Relaxed structures: CaFePN

In CaFePN, one Ca atom in 8 was replaced by Na, Zr or Cd. All runs used one cell of 32 atoms, in which the atoms and the lattice relaxed.

Na substituting for Ca in CaFePN (P4/nmm), 1 in 8, relaxed in r2SCAN:
{"group": "I4mm", "cell": {"a": 7.275, "c": 16.103}, "sites": [["Ca", "2a", 0, 0, 0.6762], ["Ca", "4b", 0, 0.5, 0.1756], ["Ca", "8c", 0.2473, 0.2473, 0.3222], ["Fe", "8d", 0, 0.2499, 0], ["Fe", "8d", 0, 0.2504, 0.5003], ["N", "2a", 0, 0, 0.3265], ["N", "2a", 0, 0, 0.8244], ["N", "4b", 0, 0.5, 0.324], ["N", "8c", 0.2445, 0.2445, 0.6755], ["Na", "2a", 0, 0, 0.1771], ["P", "2a", 0, 0, 0.4276], ["P", "2a", 0, 0, 0.9262], ["P", "4b", 0, 0.5, 0.4263], ["P", "8c", 0.2494, 0.2494, 0.0745]]}

Na substituting for Ca in CaFePN (P4/nmm), 1 in 8, relaxed in PBEsol:
{"group": "I4mm", "cell": {"a": 7.24, "c": 16.041}, "sites": [["Ca", "2a", 0, 0, 0.6761], ["Ca", "4b", 0, 0.5, 0.1754], ["Ca", "8c", 0.2475, 0.2475, 0.3225], ["Fe", "8d", 0, 0.25, 0], ["Fe", "8d", 0, 0.2504, 0.5003], ["N", "2a", 0, 0, 0.3254], ["N", "2a", 0, 0, 0.8232], ["N", "4b", 0, 0.5, 0.3229], ["N", "8c", 0.2442, 0.2442, 0.6766], ["Na", "2a", 0, 0, 0.1772], ["P", "2a", 0, 0, 0.4269], ["P", "2a", 0, 0, 0.9256], ["P", "4b", 0, 0.5, 0.4256], ["P", "8c", 0.2494, 0.2494, 0.075]]}

Na substituting for Ca in CaFePN (P4/nmm), 1 in 8, relaxed in HSE06:
{"group": "I4mm", "cell": {"a": 7.27, "c": 15.994}, "sites": [["Ca", "2a", 0, 0, 0.6761], ["Ca", "4b", 0, 0.5, 0.1755], ["Ca", "8c", 0.2471, 0.2471, 0.3222], ["Fe", "8d", 0, 0.2497, 0], ["Fe", "8d", 0, 0.2505, 0.5003], ["N", "2a", 0, 0, 0.3281], ["N", "2a", 0, 0, 0.8257], ["N", "4b", 0, 0.5, 0.3255], ["N", "8c", 0.2442, 0.2442, 0.6742], ["Na", "2a", 0, 0, 0.1768], ["P", "2a", 0, 0, 0.4293], ["P", "2a", 0, 0, 0.9276], ["P", "4b", 0, 0.5, 0.4279], ["P", "8c", 0.2495, 0.2495, 0.0729]]}

Zr substituting for Ca in CaFePN (P4/nmm), 1 in 8, relaxed in r2SCAN:
{"group": "I4mm", "cell": {"a": 7.29, "c": 15.786}, "sites": [["Ca", "2a", 0, 0, 0.6721], ["Ca", "4b", 0, 0.5, 0.1739], ["Ca", "8c", 0.2486, 0.2486, 0.8275], ["Fe", "8d", 0, 0.248, 0.9993], ["Fe", "8d", 0, 0.2487, 0.501], ["N", "2a", 0, 0, 0.3137], ["N", "2a", 0, 0, 0.819], ["N", "4b", 0, 0.5, 0.3224], ["N", "8c", 0.2293, 0.2293, 0.1788], ["P", "2a", 0, 0, 0.4237], ["P", "2a", 0, 0, 0.9239], ["P", "4b", 0, 0.5, 0.4266], ["P", "8c", 0.2476, 0.2476, 0.0734], ["Zr", "2a", 0, 0, 0.1815]]}

Zr substituting for Ca in CaFePN (P4/nmm), 1 in 8, relaxed in PBEsol:
{"group": "I4mm", "cell": {"a": 7.261, "c": 15.69}, "sites": [["Ca", "2a", 0, 0, 0.672], ["Ca", "4b", 0, 0.5, 0.1738], ["Ca", "8c", 0.249, 0.249, 0.8275], ["Fe", "8d", 0, 0.2483, 0.9995], ["Fe", "8d", 0, 0.249, 0.5009], ["N", "2a", 0, 0, 0.3132], ["N", "2a", 0, 0, 0.8184], ["N", "4b", 0, 0.5, 0.3214], ["N", "8c", 0.2298, 0.2298, 0.1798], ["P", "2a", 0, 0, 0.4234], ["P", "2a", 0, 0, 0.9239], ["P", "4b", 0, 0.5, 0.4263], ["P", "8c", 0.2477, 0.2477, 0.0739], ["Zr", "2a", 0, 0, 0.1796]]}

Zr substituting for Ca in CaFePN (P4/nmm), 1 in 8, relaxed in HSE06:
{"group": "I4mm", "cell": {"a": 7.282, "c": 15.689}, "sites": [["Ca", "2a", 0, 0, 0.6731], ["Ca", "4b", 0, 0.5, 0.1726], ["Ca", "8c", 0.2479, 0.2479, 0.828], ["Fe", "8d", 0, 0.2439, 0.5003], ["Fe", "8d", 0, 0.2464, 0.9997], ["N", "2a", 0, 0, 0.3118], ["N", "2a", 0, 0, 0.8201], ["N", "4b", 0, 0.5, 0.325], ["N", "8c", 0.2275, 0.2275, 0.1775], ["P", "2a", 0, 0, 0.4211], ["P", "2a", 0, 0, 0.9256], ["P", "4b", 0, 0.5, 0.4297], ["P", "8c", 0.2478, 0.2478, 0.0721], ["Zr", "2a", 0, 0, 0.1826]]}

Cd substituting for Ca in CaFePN (P4/nmm), 1 in 8, relaxed in r2SCAN:
{"group": "I4mm", "cell": {"a": 7.284, "c": 16.024}, "sites": [["Ca", "2a", 0, 0, 0.675], ["Ca", "4b", 0, 0.5, 0.175], ["Ca", "8c", 0.2489, 0.2489, 0.3242], ["Cd", "2a", 0, 0, 0.1807], ["Fe", "8d", 0, 0.2492, 0.9995], ["Fe", "8d", 0, 0.2503, 0.5006], ["N", "2a", 0, 0, 0.3252], ["N", "2a", 0, 0, 0.8223], ["N", "4b", 0, 0.5, 0.3235], ["N", "8c", 0.2476, 0.2476, 0.1762], ["P", "2a", 0, 0, 0.4278], ["P", "2a", 0, 0, 0.925], ["P", "4b", 0, 0.5, 0.4263], ["P", "8c", 0.2489, 0.2489, 0.0732]]}

Cd substituting for Ca in CaFePN (P4/nmm), 1 in 8, relaxed in PBEsol:
{"group": "I4mm", "cell": {"a": 7.257, "c": 15.938}, "sites": [["Ca", "2a", 0, 0, 0.675], ["Ca", "4b", 0, 0.5, 0.1748], ["Ca", "8c", 0.2489, 0.2489, 0.3243], ["Cd", "2a", 0, 0, 0.1803], ["Fe", "8d", 0, 0.2493, 0.9995], ["Fe", "8d", 0, 0.2503, 0.5006], ["N", "2a", 0, 0, 0.3241], ["N", "2a", 0, 0, 0.8214], ["N", "4b", 0, 0.5, 0.3225], ["N", "8c", 0.248, 0.248, 0.1771], ["P", "2a", 0, 0, 0.4273], ["P", "2a", 0, 0, 0.9248], ["P", "4b", 0, 0.5, 0.426], ["P", "8c", 0.249, 0.249, 0.0736]]}

Cd substituting for Ca in CaFePN (P4/nmm), 1 in 8, relaxed in HSE06:
{"group": "I4mm", "cell": {"a": 7.279, "c": 15.892}, "sites": [["Ca", "2a", 0, 0, 0.6751], ["Ca", "4b", 0, 0.5, 0.1748], ["Ca", "8c", 0.2487, 0.2487, 0.3243], ["Cd", "2a", 0, 0, 0.1789], ["Fe", "8d", 0, 0.2488, 0.9997], ["Fe", "8d", 0, 0.25, 0.5006], ["N", "2a", 0, 0, 0.3258], ["N", "2a", 0, 0, 0.8234], ["N", "4b", 0, 0.5, 0.325], ["N", "8c", 0.2479, 0.2479, 0.1751], ["P", "2a", 0, 0, 0.4288], ["P", "2a", 0, 0, 0.9264], ["P", "4b", 0, 0.5, 0.4281], ["P", "8c", 0.2493, 0.2493, 0.0718]]}
